Relaxed structures from a DFT study of these cases:
- a 2-atom Sn cluster on bare TiN(100)
- a single Sn adatom on bare TiN(100)
- a 3-atom Sn cluster on bare TiN(100)
- a 4-atom Sn cluster on bare TiN(100)
- a 5-atom Sn cluster on bare TiN(100)
- a 6-atom Sn cluster on bare TiN(100)

They can include metastable forms and reference structures, such as a clean host or a free molecule. Learned potentials proposed many of the starting structures, and made any amorphous part.

A slab (N52Sn4Ti52), relaxed in PBEsol with the first 52 atoms held:
108
Lattice="10.77 0 0 0 10.77 0 0 0 24.9" pbc="T T F"
N 0 0 2
Ti 2.071 0.414 2
N 4.142 0.828 2
Ti 6.214 1.243 2
N 8.285 1.657 2
Ti 10.356 2.071 2
N 1.657 2.485 2
Ti 3.728 2.9 2
N 5.799 3.314 2
Ti 7.87 3.728 2
N 9.942 4.142 2
Ti 1.243 4.556 2
N 3.314 4.971 2
Ti 5.385 5.385 2
N 7.456 5.799 2
Ti 9.527 6.214 2
N 0.828 6.628 2
Ti 2.9 7.042 2
N 4.971 7.456 2
Ti 7.042 7.87 2
N 9.113 8.285 2
Ti 0.414 8.699 2
N 2.485 9.113 2
Ti 4.556 9.527 2
N 6.628 9.942 2
Ti 8.699 10.356 2
Ti 0 0 4.112
N 2.071 0.414 4.112
Ti 4.142 0.828 4.112
N 6.214 1.243 4.112
Ti 8.285 1.657 4.112
N 10.356 2.071 4.112
Ti 1.657 2.485 4.112
N 3.728 2.9 4.112
Ti 5.799 3.314 4.112
N 7.87 3.728 4.112
Ti 9.942 4.142 4.112
N 1.243 4.556 4.112
Ti 3.314 4.971 4.112
N 5.385 5.385 4.112
Ti 7.456 5.799 4.112
N 9.527 6.214 4.112
Ti 0.828 6.628 4.112
N 2.9 7.042 4.112
Ti 4.971 7.456 4.112
N 7.042 7.87 4.112
Ti 9.113 8.285 4.112
N 0.414 8.699 4.112
Ti 2.485 9.113 4.112
N 4.556 9.527 4.112
Ti 6.628 9.942 4.112
N 8.699 10.356 4.112
N 0 0.001 6.231
Ti 2.066 0.416 6.199
N 4.143 0.828 6.215
Ti 6.215 1.248 6.199
N 8.284 1.655 6.232
Ti 10.353 2.072 6.211
N 1.659 2.485 6.232
Ti 3.734 2.905 6.208
N 5.801 3.314 6.231
Ti 7.871 3.731 6.211
Ti 1.242 4.554 6.211
N 3.313 4.971 6.231
Ti 5.379 5.38 6.209
N 7.454 5.8 6.232
Ti 9.53 6.213 6.211
N 0.829 6.63 6.232
Ti 2.898 7.037 6.199
N 4.97 7.457 6.215
Ti 7.047 7.869 6.199
N 9.113 8.283 6.231
Ti 0.409 8.705 6.209
N 2.486 9.114 6.215
Ti 4.556 9.527 6.187
N 6.627 9.941 6.215
Ti 8.704 10.35 6.209
N 9.942 4.142 6.252
Ti 4.16 0.819 8.194
Ti 8.238 1.582 8.232
Ti 1.732 2.438 8.232
Ti 5.756 3.303 8.238
Ti 3.357 4.982 8.237
Ti 7.381 5.846 8.232
Ti 0.875 6.703 8.232
Ti 4.953 7.466 8.194
Ti 9.102 8.327 8.238
Ti 2.495 9.131 8.194
Ti 6.618 9.924 8.194
Ti 0.011 10.727 8.238
N 2.09 0.406 8.347
N 6.206 1.224 8.347
N 10.359 2.068 8.307
N 7.867 3.725 8.307
Ti 9.941 4.142 8.32
N 1.246 4.559 8.307
N 9.524 6.216 8.307
N 2.907 7.061 8.347
N 7.023 7.878 8.347
N 4.556 9.527 8.348
N 3.739 2.887 8.362
N 5.374 5.398 8.363
N 0.427 8.71 8.363
N 8.686 10.345 8.363
Sn 10.367 2.018 10.588
Sn 7.817 3.717 10.588
Sn 1.296 4.567 10.588
Sn 9.516 6.266 10.588

A slab (N52Sn4Ti52), relaxed in RPBE with the first 52 atoms held:
108
Lattice="10.77 0 0 0 10.77 0 0 0 24.9" pbc="T T F"
N 0 0 2
Ti 2.071 0.414 2
N 4.142 0.828 2
Ti 6.214 1.243 2
N 8.285 1.657 2
Ti 10.356 2.071 2
N 1.657 2.485 2
Ti 3.728 2.9 2
N 5.799 3.314 2
Ti 7.87 3.728 2
N 9.942 4.142 2
Ti 1.243 4.556 2
N 3.314 4.971 2
Ti 5.385 5.385 2
N 7.456 5.799 2
Ti 9.527 6.214 2
N 0.828 6.628 2
Ti 2.9 7.042 2
N 4.971 7.456 2
Ti 7.042 7.87 2
N 9.113 8.285 2
Ti 0.414 8.699 2
N 2.485 9.113 2
Ti 4.556 9.527 2
N 6.628 9.942 2
Ti 8.699 10.356 2
Ti 0 0 4.112
N 2.071 0.414 4.112
Ti 4.142 0.828 4.112
N 6.214 1.243 4.112
Ti 8.285 1.657 4.112
N 10.356 2.071 4.112
Ti 1.657 2.485 4.112
N 3.728 2.9 4.112
Ti 5.799 3.314 4.112
N 7.87 3.728 4.112
Ti 9.942 4.142 4.112
N 1.243 4.556 4.112
Ti 3.314 4.971 4.112
N 5.385 5.385 4.112
Ti 7.456 5.799 4.112
N 9.527 6.214 4.112
Ti 0.828 6.628 4.112
N 2.9 7.042 4.112
Ti 4.971 7.456 4.112
N 7.042 7.87 4.112
Ti 9.113 8.285 4.112
N 0.414 8.699 4.112
Ti 2.485 9.113 4.112
N 4.556 9.527 4.112
Ti 6.628 9.942 4.112
N 8.699 10.356 4.112
N 10.768 -0.001 6.303
Ti 2.063 0.412 6.275
N 4.143 0.829 6.282
Ti 6.221 1.232 6.277
N 8.287 1.653 6.29
Ti 10.355 2.059 6.278
N 1.656 2.485 6.284
Ti 3.729 2.899 6.276
N 5.802 3.313 6.281
Ti 7.875 3.73 6.273
N 9.94 4.145 6.287
Ti 1.236 4.556 6.275
N 3.313 4.971 6.281
Ti 5.39 5.389 6.28
N 7.458 5.803 6.295
Ti 9.522 6.236 6.299
N 0.823 6.629 6.294
Ti 2.891 7.043 6.276
N 4.97 7.457 6.285
Ti 7.051 7.884 6.271
N 9.112 8.286 6.296
Ti 0.4 8.707 6.27
N 2.485 9.114 6.284
Ti 4.567 9.53 6.271
N 6.631 9.943 6.301
Ti 8.703 10.339 6.304
Ti 4.145 0.829 8.31
Ti 8.288 1.643 8.324
Ti 1.657 2.483 8.312
Ti 5.805 3.317 8.307
Ti 9.938 4.136 8.32
Ti 3.315 4.974 8.309
Ti 7.448 5.812 8.345
Ti 0.831 6.636 8.344
Ti 4.958 7.457 8.318
Ti 2.492 9.115 8.315
N 7.026 7.853 8.361
Ti 9.106 8.321 8.445
N 0.433 8.69 8.36
Ti 6.612 9.929 8.411
N 8.694 10.38 8.437
Ti 0.02 10.764 8.412
N 2.084 0.42 8.464
N 6.209 1.25 8.472
N 10.359 2.078 8.475
N 3.729 2.902 8.475
N 7.869 3.726 8.466
N 1.246 4.552 8.467
N 5.382 5.385 8.482
N 9.529 6.202 8.457
N 2.898 7.043 8.48
N 4.546 9.528 8.462
Sn 9.396 6.841 11.215
Sn 7.312 8.991 11.312
Sn 10.511 9.618 11.313
Sn 8.767 10.035 13.544

A slab (N52Sn4Ti52), relaxed in PBEsol with the first 52 atoms held:
108
Lattice="10.77 0 0 0 10.77 0 0 0 24.9" pbc="T T F"
N 0 0 2
Ti 2.071 0.414 2
N 4.142 0.828 2
Ti 6.214 1.243 2
N 8.285 1.657 2
Ti 10.356 2.071 2
N 1.657 2.485 2
Ti 3.728 2.9 2
N 5.799 3.314 2
Ti 7.87 3.728 2
N 9.942 4.142 2
Ti 1.243 4.556 2
N 3.314 4.971 2
Ti 5.385 5.385 2
N 7.456 5.799 2
Ti 9.527 6.214 2
N 0.828 6.628 2
Ti 2.9 7.042 2
N 4.971 7.456 2
Ti 7.042 7.87 2
N 9.113 8.285 2
Ti 0.414 8.699 2
N 2.485 9.113 2
Ti 4.556 9.527 2
N 6.628 9.942 2
Ti 8.699 10.356 2
Ti 0 0 4.112
N 2.071 0.414 4.112
Ti 4.142 0.828 4.112
N 6.214 1.243 4.112
Ti 8.285 1.657 4.112
N 10.356 2.071 4.112
Ti 1.657 2.485 4.112
N 3.728 2.9 4.112
Ti 5.799 3.314 4.112
N 7.87 3.728 4.112
Ti 9.942 4.142 4.112
N 1.243 4.556 4.112
Ti 3.314 4.971 4.112
N 5.385 5.385 4.112
Ti 7.456 5.799 4.112
N 9.527 6.214 4.112
Ti 0.828 6.628 4.112
N 2.9 7.042 4.112
Ti 4.971 7.456 4.112
N 7.042 7.87 4.112
Ti 9.113 8.285 4.112
N 0.414 8.699 4.112
Ti 2.485 9.113 4.112
N 4.556 9.527 4.112
Ti 6.628 9.942 4.112
N 8.699 10.356 4.112
N 10.769 0 6.243
Ti 2.063 0.412 6.207
N 4.143 0.828 6.224
Ti 6.222 1.231 6.211
N 8.287 1.654 6.232
Ti 10.355 2.061 6.212
N 1.655 2.485 6.226
Ti 3.729 2.9 6.209
N 5.802 3.313 6.223
Ti 7.874 3.733 6.207
N 9.939 4.145 6.231
Ti 1.235 4.558 6.21
N 3.313 4.972 6.222
Ti 5.39 5.389 6.21
N 7.457 5.804 6.236
Ti 9.521 6.235 6.229
N 0.823 6.629 6.235
Ti 2.892 7.042 6.208
N 4.969 7.457 6.227
Ti 7.048 7.885 6.203
N 9.112 8.287 6.227
Ti 0.404 8.707 6.202
N 2.486 9.114 6.227
Ti 4.565 9.53 6.205
N 6.631 9.943 6.242
Ti 8.703 10.342 6.229
Ti 4.144 0.827 8.206
Ti 8.289 1.639 8.22
Ti 1.657 2.483 8.207
Ti 5.805 3.314 8.202
Ti 9.939 4.131 8.222
Ti 3.316 4.973 8.203
Ti 7.437 5.815 8.242
Ti 0.84 6.643 8.242
Ti 4.962 7.458 8.217
N 7.02 7.845 8.246
N 0.443 8.684 8.244
Ti 2.49 9.115 8.216
N 2.084 0.421 8.346
N 7.868 3.725 8.345
N 1.247 4.552 8.347
N 9.528 6.209 8.332
Ti 9.105 8.329 8.283
N 4.547 9.53 8.345
Ti 6.615 9.927 8.289
N 8.693 10.388 8.315
Ti 0.018 10.763 8.289
N 6.208 1.25 8.354
N 10.36 2.078 8.357
N 3.729 2.901 8.353
N 5.379 5.382 8.359
N 2.901 7.042 8.358
Sn 9.439 6.644 10.78
Sn 7.407 8.829 11.01
Sn 10.496 9.431 11.011
Sn 8.837 9.707 13.267

A slab (N52Sn5Ti52), relaxed in r2SCAN+rVV10 with the first 52 atoms held:
109
Lattice="10.77 0 0 0 10.77 0 0 0 24.9" pbc="T T F"
N 0 0 2
Ti 2.071 0.414 2
N 4.142 0.828 2
Ti 6.214 1.243 2
N 8.285 1.657 2
Ti 10.356 2.071 2
N 1.657 2.485 2
Ti 3.728 2.9 2
N 5.799 3.314 2
Ti 7.87 3.728 2
N 9.942 4.142 2
Ti 1.243 4.556 2
N 3.314 4.971 2
Ti 5.385 5.385 2
N 7.456 5.799 2
Ti 9.527 6.214 2
N 0.828 6.628 2
Ti 2.9 7.042 2
N 4.971 7.456 2
Ti 7.042 7.87 2
N 9.113 8.285 2
Ti 0.414 8.699 2
N 2.485 9.113 2
Ti 4.556 9.527 2
N 6.628 9.942 2
Ti 8.699 10.356 2
Ti 0 0 4.112
N 2.071 0.414 4.112
Ti 4.142 0.828 4.112
N 6.214 1.243 4.112
Ti 8.285 1.657 4.112
N 10.356 2.071 4.112
Ti 1.657 2.485 4.112
N 3.728 2.9 4.112
Ti 5.799 3.314 4.112
N 7.87 3.728 4.112
Ti 9.942 4.142 4.112
N 1.243 4.556 4.112
Ti 3.314 4.971 4.112
N 5.385 5.385 4.112
Ti 7.456 5.799 4.112
N 9.527 6.214 4.112
Ti 0.828 6.628 4.112
N 2.9 7.042 4.112
Ti 4.971 7.456 4.112
N 7.042 7.87 4.112
Ti 9.113 8.285 4.112
N 0.414 8.699 4.112
Ti 2.485 9.113 4.112
N 4.556 9.527 4.112
Ti 6.628 9.942 4.112
N 8.699 10.356 4.112
Ti 2.073 0.42 6.242
Ti 6.214 1.247 6.226
N 8.285 1.654 6.25
Ti 10.356 2.08 6.214
Ti 3.72 2.903 6.238
Ti 7.871 3.727 6.225
Ti 1.24 4.556 6.222
Ti 5.38 5.375 6.223
Ti 9.531 6.206 6.242
Ti 2.896 7.047 6.227
N 4.973 7.456 6.234
Ti 7.05 7.861 6.219
Ti 0.419 8.693 6.228
Ti 4.553 9.53 6.21
N 6.631 9.938 6.236
Ti 8.706 10.355 6.215
N 0.003 0.001 6.251
N 4.143 0.83 6.255
N 1.654 2.487 6.272
N 5.796 3.312 6.252
N 9.939 4.142 6.259
N 3.312 4.974 6.253
N 7.457 5.796 6.254
N 0.829 6.626 6.259
N 9.117 8.28 6.254
N 2.487 9.116 6.25
Ti 4.973 7.471 8.233
Ti 6.648 9.929 8.233
Ti 4.214 0.777 8.277
Ti 8.247 1.643 8.279
N 10.355 2.058 8.315
N 3.723 2.896 8.328
Ti 5.839 3.314 8.279
Ti 9.895 4.137 8.337
N 1.241 4.574 8.322
Ti 3.329 5.034 8.28
Ti 7.395 5.789 8.279
N 9.524 6.212 8.303
Ti 0.864 6.647 8.311
Ti 9.115 8.318 8.283
Ti 2.493 9.071 8.273
Ti 10.738 10.724 8.268
N 2.077 0.416 8.356
N 6.226 1.226 8.383
Ti 1.641 2.526 8.379
N 7.846 3.723 8.357
N 5.388 5.396 8.383
N 2.912 7.055 8.409
N 7.031 7.873 8.361
N 0.42 8.712 8.357
N 4.576 9.522 8.374
N 8.693 10.333 8.379
Sn 9.489 6.264 10.533
Sn 3.842 2.899 10.607
Sn 2.082 0.416 10.655
Sn 10.206 2.052 10.664
Sn 1.124 4.459 10.958

A slab (N52Sn5Ti52), relaxed in r2SCAN+rVV10 with the first 52 atoms held:
109
Lattice="10.77 0 0 0 10.77 0 0 0 24.9" pbc="T T F"
N 0 0 2
Ti 2.071 0.414 2
N 4.142 0.828 2
Ti 6.214 1.243 2
N 8.285 1.657 2
Ti 10.356 2.071 2
N 1.657 2.485 2
Ti 3.728 2.9 2
N 5.799 3.314 2
Ti 7.87 3.728 2
N 9.942 4.142 2
Ti 1.243 4.556 2
N 3.314 4.971 2
Ti 5.385 5.385 2
N 7.456 5.799 2
Ti 9.527 6.214 2
N 0.828 6.628 2
Ti 2.9 7.042 2
N 4.971 7.456 2
Ti 7.042 7.87 2
N 9.113 8.285 2
Ti 0.414 8.699 2
N 2.485 9.113 2
Ti 4.556 9.527 2
N 6.628 9.942 2
Ti 8.699 10.356 2
Ti 0 0 4.112
N 2.071 0.414 4.112
Ti 4.142 0.828 4.112
N 6.214 1.243 4.112
Ti 8.285 1.657 4.112
N 10.356 2.071 4.112
Ti 1.657 2.485 4.112
N 3.728 2.9 4.112
Ti 5.799 3.314 4.112
N 7.87 3.728 4.112
Ti 9.942 4.142 4.112
N 1.243 4.556 4.112
Ti 3.314 4.971 4.112
N 5.385 5.385 4.112
Ti 7.456 5.799 4.112
N 9.527 6.214 4.112
Ti 0.828 6.628 4.112
N 2.9 7.042 4.112
Ti 4.971 7.456 4.112
N 7.042 7.87 4.112
Ti 9.113 8.285 4.112
N 0.414 8.699 4.112
Ti 2.485 9.113 4.112
N 4.556 9.527 4.112
Ti 6.628 9.942 4.112
N 8.699 10.356 4.112
Ti 2.066 0.424 6.219
N 4.143 0.827 6.237
Ti 6.217 1.236 6.224
N 8.285 1.658 6.247
Ti 10.35 2.081 6.245
Ti 3.721 2.913 6.221
N 5.796 3.313 6.249
Ti 7.875 3.737 6.212
Ti 5.389 5.386 6.249
Ti 9.522 6.204 6.213
N 0.832 6.629 6.249
Ti 2.907 7.029 6.221
Ti 7.048 7.861 6.24
N 9.113 8.284 6.246
Ti 0.411 8.704 6.223
N 2.485 9.114 6.237
Ti 4.563 9.517 6.219
Ti 8.699 10.356 6.225
N 0 0.005 6.251
N 1.653 2.489 6.27
N 9.943 4.144 6.254
Ti 1.239 4.557 6.254
N 3.314 4.971 6.262
N 7.455 5.798 6.251
N 4.975 7.452 6.269
N 6.628 9.936 6.25
Ti 4.153 0.815 8.234
Ti 2.476 9.127 8.234
Ti 8.241 1.656 8.269
N 10.362 2.077 8.34
Ti 1.71 2.441 8.3
Ti 5.805 3.26 8.267
N 7.848 3.69 8.262
Ti 3.318 4.971 8.316
N 9.548 6.254 8.263
Ti 0.822 6.683 8.268
Ti 4.92 7.5 8.299
N 7.037 7.865 8.339
Ti 9.155 8.285 8.268
Ti 6.631 9.984 8.275
Ti 10.768 10.725 8.275
N 2.083 0.409 8.373
N 6.209 1.232 8.412
N 3.729 2.884 8.365
Ti 9.88 4.189 8.365
N 1.237 4.55 8.355
N 5.39 5.39 8.355
Ti 7.508 5.758 8.362
N 2.899 7.058 8.364
N 0.418 8.71 8.413
N 4.545 9.532 8.373
N 8.699 10.356 8.351
Sn 10.236 2.113 10.603
Sn 1.149 4.672 10.631
Sn 5.473 5.275 10.648
Sn 7.159 7.835 10.615
Sn 8.658 4.991 11.091

A slab (N52Sn5Ti52), relaxed in r2SCAN+rVV10 with the first 52 atoms held:
109
Lattice="10.77 0 0 0 10.77 0 0 0 24.9" pbc="T T F"
N 0 0 2
Ti 2.071 0.414 2
N 4.142 0.828 2
Ti 6.214 1.243 2
N 8.285 1.657 2
Ti 10.356 2.071 2
N 1.657 2.485 2
Ti 3.728 2.9 2
N 5.799 3.314 2
Ti 7.87 3.728 2
N 9.942 4.142 2
Ti 1.243 4.556 2
N 3.314 4.971 2
Ti 5.385 5.385 2
N 7.456 5.799 2
Ti 9.527 6.214 2
N 0.828 6.628 2
Ti 2.9 7.042 2
N 4.971 7.456 2
Ti 7.042 7.87 2
N 9.113 8.285 2
Ti 0.414 8.699 2
N 2.485 9.113 2
Ti 4.556 9.527 2
N 6.628 9.942 2
Ti 8.699 10.356 2
Ti 0 0 4.112
N 2.071 0.414 4.112
Ti 4.142 0.828 4.112
N 6.214 1.243 4.112
Ti 8.285 1.657 4.112
N 10.356 2.071 4.112
Ti 1.657 2.485 4.112
N 3.728 2.9 4.112
Ti 5.799 3.314 4.112
N 7.87 3.728 4.112
Ti 9.942 4.142 4.112
N 1.243 4.556 4.112
Ti 3.314 4.971 4.112
N 5.385 5.385 4.112
Ti 7.456 5.799 4.112
N 9.527 6.214 4.112
Ti 0.828 6.628 4.112
N 2.9 7.042 4.112
Ti 4.971 7.456 4.112
N 7.042 7.87 4.112
Ti 9.113 8.285 4.112
N 0.414 8.699 4.112
Ti 2.485 9.113 4.112
N 4.556 9.527 4.112
Ti 6.628 9.942 4.112
N 8.699 10.356 4.112
N 0 0 6.248
Ti 2.069 0.417 6.237
N 4.142 0.828 6.243
Ti 6.216 1.246 6.23
Ti 10.357 2.086 6.23
Ti 3.717 2.904 6.228
N 5.8 3.316 6.245
Ti 7.883 3.737 6.23
N 9.941 4.142 6.249
Ti 1.231 4.563 6.236
Ti 5.385 5.385 6.238
Ti 9.539 6.207 6.236
N 0.829 6.628 6.248
Ti 2.887 7.034 6.23
N 4.97 7.455 6.246
Ti 7.053 7.866 6.228
Ti 0.413 8.684 6.23
Ti 4.554 9.524 6.23
N 6.628 9.942 6.243
Ti 8.701 10.353 6.236
N 8.286 1.658 6.251
N 1.655 2.487 6.252
N 3.313 4.97 6.252
N 7.457 5.8 6.251
N 9.115 8.284 6.252
N 2.484 9.112 6.251
Ti 0 0 8.245
Ti 4.141 0.827 8.242
Ti 5.803 3.313 8.242
Ti 4.967 7.457 8.242
Ti 6.629 9.943 8.242
Ti 8.291 1.66 8.268
N 10.36 2.057 8.346
Ti 1.662 2.475 8.29
N 7.855 3.725 8.345
Ti 9.925 4.124 8.334
N 1.229 4.566 8.293
Ti 3.331 4.966 8.289
Ti 7.439 5.804 8.289
N 9.541 6.203 8.293
Ti 0.845 6.646 8.333
N 2.915 7.045 8.345
Ti 9.108 8.295 8.291
N 0.41 8.713 8.345
Ti 2.479 9.11 8.268
N 2.074 0.413 8.398
N 6.21 1.243 8.388
N 3.741 2.889 8.355
N 5.385 5.385 8.405
N 7.029 7.882 8.355
N 4.56 9.528 8.388
N 8.696 10.357 8.398
Sn 1.467 4.402 10.835
Sn 9.303 6.373 10.835
Sn 9.498 3.494 11.463
Sn 1.272 7.282 11.461
Sn 0.001 5.39 13.394

A slab (N52Sn5Ti52), relaxed in r2SCAN+rVV10 with the first 52 atoms held:
109
Lattice="10.77 0 0 0 10.77 0 0 0 24.9" pbc="T T F"
N 0 0 2
Ti 2.071 0.414 2
N 4.142 0.828 2
Ti 6.214 1.243 2
N 8.285 1.657 2
Ti 10.356 2.071 2
N 1.657 2.485 2
Ti 3.728 2.9 2
N 5.799 3.314 2
Ti 7.87 3.728 2
N 9.942 4.142 2
Ti 1.243 4.556 2
N 3.314 4.971 2
Ti 5.385 5.385 2
N 7.456 5.799 2
Ti 9.527 6.214 2
N 0.828 6.628 2
Ti 2.9 7.042 2
N 4.971 7.456 2
Ti 7.042 7.87 2
N 9.113 8.285 2
Ti 0.414 8.699 2
N 2.485 9.113 2
Ti 4.556 9.527 2
N 6.628 9.942 2
Ti 8.699 10.356 2
Ti 0 0 4.112
N 2.071 0.414 4.112
Ti 4.142 0.828 4.112
N 6.214 1.243 4.112
Ti 8.285 1.657 4.112
N 10.356 2.071 4.112
Ti 1.657 2.485 4.112
N 3.728 2.9 4.112
Ti 5.799 3.314 4.112
N 7.87 3.728 4.112
Ti 9.942 4.142 4.112
N 1.243 4.556 4.112
Ti 3.314 4.971 4.112
N 5.385 5.385 4.112
Ti 7.456 5.799 4.112
N 9.527 6.214 4.112
Ti 0.828 6.628 4.112
N 2.9 7.042 4.112
Ti 4.971 7.456 4.112
N 7.042 7.87 4.112
Ti 9.113 8.285 4.112
N 0.414 8.699 4.112
Ti 2.485 9.113 4.112
N 4.556 9.527 4.112
Ti 6.628 9.942 4.112
N 8.699 10.356 4.112
N -0.001 0 6.246
Ti 2.066 0.422 6.231
N 4.142 0.83 6.244
Ti 6.221 1.247 6.232
Ti 10.351 2.084 6.23
Ti 3.715 2.899 6.228
N 5.798 3.315 6.248
Ti 7.881 3.733 6.234
N 9.939 4.144 6.235
Ti 1.229 4.556 6.23
N 3.314 4.97 6.246
Ti 5.394 5.387 6.233
Ti 9.527 6.201 6.233
Ti 2.894 7.036 6.23
N 4.971 7.455 6.245
Ti 7.046 7.861 6.231
N 9.114 8.285 6.246
Ti 0.416 8.69 6.231
N 2.484 9.113 6.245
Ti 4.556 9.528 6.23
N 6.629 9.941 6.243
Ti 8.699 10.369 6.225
N 8.285 1.66 6.251
N 1.654 2.486 6.259
N 7.457 5.799 6.259
N 0.828 6.626 6.251
Ti 4.14 0.833 8.245
Ti 5.798 3.315 8.246
Ti 4.974 7.453 8.243
Ti 9.116 8.284 8.243
Ti 2.483 9.113 8.243
Ti 6.631 9.944 8.241
Ti 8.284 1.655 8.317
N 10.373 2.068 8.286
Ti 1.652 2.485 8.324
N 7.847 3.718 8.308
Ti 9.92 4.158 8.311
N 1.252 4.542 8.285
Ti 3.317 4.968 8.257
Ti 7.462 5.795 8.337
N 9.527 6.239 8.307
Ti 0.834 6.63 8.318
Ti -0.001 10.764 8.256
N 2.073 0.407 8.38
N 6.209 1.24 8.394
N 3.732 2.9 8.377
N 5.381 5.386 8.387
N 2.912 7.048 8.369
N 7.04 7.879 8.385
N 0.416 8.7 8.394
N 4.557 9.527 8.388
N 8.697 10.346 8.366
Sn 9.701 2.259 10.935
Sn 0.816 5.09 10.935
Sn 8.647 5.005 11.168
Sn 1.627 2.508 11.966
Sn 10.186 3.981 13.462

A slab (N52Sn5Ti52), relaxed in RPBE with the first 52 atoms held:
109
Lattice="10.77 0 0 0 10.77 0 0 0 24.9" pbc="T T F"
N 0 0 2
Ti 2.071 0.414 2
N 4.142 0.828 2
Ti 6.214 1.243 2
N 8.285 1.657 2
Ti 10.356 2.071 2
N 1.657 2.485 2
Ti 3.728 2.9 2
N 5.799 3.314 2
Ti 7.87 3.728 2
N 9.942 4.142 2
Ti 1.243 4.556 2
N 3.314 4.971 2
Ti 5.385 5.385 2
N 7.456 5.799 2
Ti 9.527 6.214 2
N 0.828 6.628 2
Ti 2.9 7.042 2
N 4.971 7.456 2
Ti 7.042 7.87 2
N 9.113 8.285 2
Ti 0.414 8.699 2
N 2.485 9.113 2
Ti 4.556 9.527 2
N 6.628 9.942 2
Ti 8.699 10.356 2
Ti 0 0 4.112
N 2.071 0.414 4.112
Ti 4.142 0.828 4.112
N 6.214 1.243 4.112
Ti 8.285 1.657 4.112
N 10.356 2.071 4.112
Ti 1.657 2.485 4.112
N 3.728 2.9 4.112
Ti 5.799 3.314 4.112
N 7.87 3.728 4.112
Ti 9.942 4.142 4.112
N 1.243 4.556 4.112
Ti 3.314 4.971 4.112
N 5.385 5.385 4.112
Ti 7.456 5.799 4.112
N 9.527 6.214 4.112
Ti 0.828 6.628 4.112
N 2.9 7.042 4.112
Ti 4.971 7.456 4.112
N 7.042 7.87 4.112
Ti 9.113 8.285 4.112
N 0.414 8.699 4.112
Ti 2.485 9.113 4.112
N 4.556 9.527 4.112
Ti 6.628 9.942 4.112
N 8.699 10.356 4.112
N 0.003 0.003 6.294
Ti 2.073 0.42 6.285
N 4.141 0.83 6.3
Ti 6.211 1.246 6.276
N 8.286 1.655 6.288
Ti 10.36 2.081 6.262
N 1.656 2.486 6.315
Ti 3.718 2.9 6.28
N 5.795 3.311 6.292
Ti 7.87 3.725 6.276
N 9.938 4.142 6.302
Ti 1.241 4.554 6.261
N 3.314 4.971 6.291
Ti 5.382 5.376 6.27
N 7.459 5.796 6.295
Ti 9.533 6.204 6.292
N 0.828 6.626 6.299
Ti 2.896 7.046 6.277
N 4.973 7.456 6.271
Ti 7.049 7.862 6.266
N 9.117 8.28 6.296
Ti 0.42 8.694 6.275
N 2.486 9.116 6.291
Ti 4.552 9.533 6.258
N 6.63 9.939 6.274
Ti 8.707 10.356 6.263
Ti 8.25 1.645 8.347
Ti 5.826 3.313 8.348
Ti 3.322 5.019 8.346
Ti 7.403 5.788 8.344
Ti 4.974 7.467 8.297
Ti 9.115 8.316 8.348
Ti 2.494 9.078 8.343
Ti 6.641 9.931 8.299
Ti 10.752 10.736 8.343
N 2.075 0.414 8.446
Ti 4.191 0.787 8.361
N 10.353 2.062 8.405
N 3.722 2.903 8.424
N 7.849 3.722 8.444
Ti 9.914 4.132 8.412
N 1.244 4.572 8.38
N 9.527 6.212 8.405
Ti 0.866 6.64 8.378
N 0.42 8.71 8.448
N 6.224 1.228 8.473
Ti 1.648 2.526 8.475
N 5.388 5.394 8.472
N 2.912 7.053 8.501
N 7.032 7.873 8.451
N 4.575 9.52 8.463
N 8.692 10.335 8.463
Sn 9.513 6.245 10.7
Sn 10.171 2.003 10.839
Sn 3.888 2.886 10.815
Sn 2.104 0.402 10.87
Sn 1.143 4.393 11.257
